Relaxed point defects in TiFeAlO5 (C2/m)

Each is one defect in a periodic cell, named by the atoms that it adds and removes. Nearby atoms may have rearranged, and its site needn't be the most stable one. Unless it was free, the lattice is the bulk crystal's, which may come from another functional.

One O vacancy (Al12Fe12O59Ti12), relaxed in r2SCAN+U:
95
Lattice="-9.5893 -3.6576 -0.1168 -4.8019 9.1627 -0.051 -9.6718 21.9825 -9.9513" pbc="T T T"
Al -20.599 25.67 -9.551
Al -15.8 20.146 -9.472
Al -20.606 21.992 -9.523
Al -11.062 21.978 -9.463
Al -15.831 23.824 -9.465
Al -15.797 27.482 -9.478
O -16.273 18.326 -9.448
O -11.47 20.143 -9.378
O -16.266 21.969 -9.371
O -21.06 23.844 -9.448
O -11.482 23.814 -9.365
O -16.267 25.661 -9.417
O -18.881 18.325 -8.961
O -14.036 20.146 -8.874
O -18.842 21.97 -8.923
O -14.056 23.806 -8.861
O -18.845 25.666 -8.945
O -14.034 27.502 -8.872
Ti -17.553 18.319 -7.778
O -21.587 21.976 -7.82
O -16.821 23.836 -7.757
Ti -17.445 14.669 -7.674
O -16.768 16.554 -7.72
O -11.948 18.327 -7.697
O -16.758 20.085 -7.698
Ti -17.46 21.979 -7.662
O -11.985 21.976 -7.706
Ti -12.697 16.514 -7.628
Ti -12.683 20.138 -7.621
Ti -12.69 23.801 -7.627
O -13.96 12.791 -6.282
O -13.95 16.677 -6.286
O -13.932 19.992 -6.275
O -9.143 14.651 -6.209
O -18.567 18.328 -6.246
O -9.157 18.341 -6.227
O -16.306 14.608 -5.97
O -11.521 12.87 -5.915
O -11.475 16.492 -5.879
O -11.442 20.18 -5.889
O -6.663 14.617 -5.828
Fe -10.959 10.987 -5.673
Fe -15.763 12.803 -5.735
Fe -10.965 14.67 -5.667
Fe -15.769 16.507 -5.731
Fe -10.956 18.332 -5.671
Fe -6.088 12.819 -5.612
Fe -13.068 12.82 -4.483
Fe -17.848 14.683 -4.549
Fe -13.089 16.52 -4.481
Fe -8.293 10.993 -4.422
Fe -8.295 14.65 -4.4
O -12.512 7.394 -4.329
Fe -13.133 9.173 -4.282
O -12.532 10.964 -4.294
O -17.374 12.83 -4.305
O -7.718 9.181 -4.199
O -7.785 12.82 -4.18
O -12.604 14.677 -4.244
O -14.935 9.164 -3.893
O -14.89 12.795 -3.917
O -10.113 14.65 -3.855
O -10.062 7.456 -3.805
O -5.267 9.21 -3.8
O -10.077 10.903 -3.812
Ti -11.357 3.669 -2.52
O -12.043 5.526 -2.48
Ti -11.317 7.352 -2.498
Ti -6.562 9.172 -2.464
Ti -11.336 11 -2.489
O -7.258 3.65 -2.405
Ti -6.579 5.505 -2.447
O -7.252 7.343 -2.385
O -12.092 9.17 -2.426
O -7.287 10.997 -2.356
Ti -6.628 12.827 -2.401
O -2.489 5.501 -2.319
O -10.005 3.665 -1.263
O -10.022 0.018 -1.249
O -5.211 1.834 -1.165
O -5.216 5.502 -1.197
O -10.002 7.338 -1.223
O -5.211 9.172 -1.203
O -12.585 3.688 -0.794
Al -13.032 5.518 -0.759
O -12.589 7.339 -0.771
O -7.781 1.827 -0.703
O -3.003 3.677 -0.651
O -7.796 5.493 -0.745
O -7.792 9.16 -0.716
Al -8.253 0 -0.625
Al -3.448 1.828 -0.574
Al -8.234 3.661 -0.648
Al -3.456 5.518 -0.578
Al -8.23 7.325 -0.64
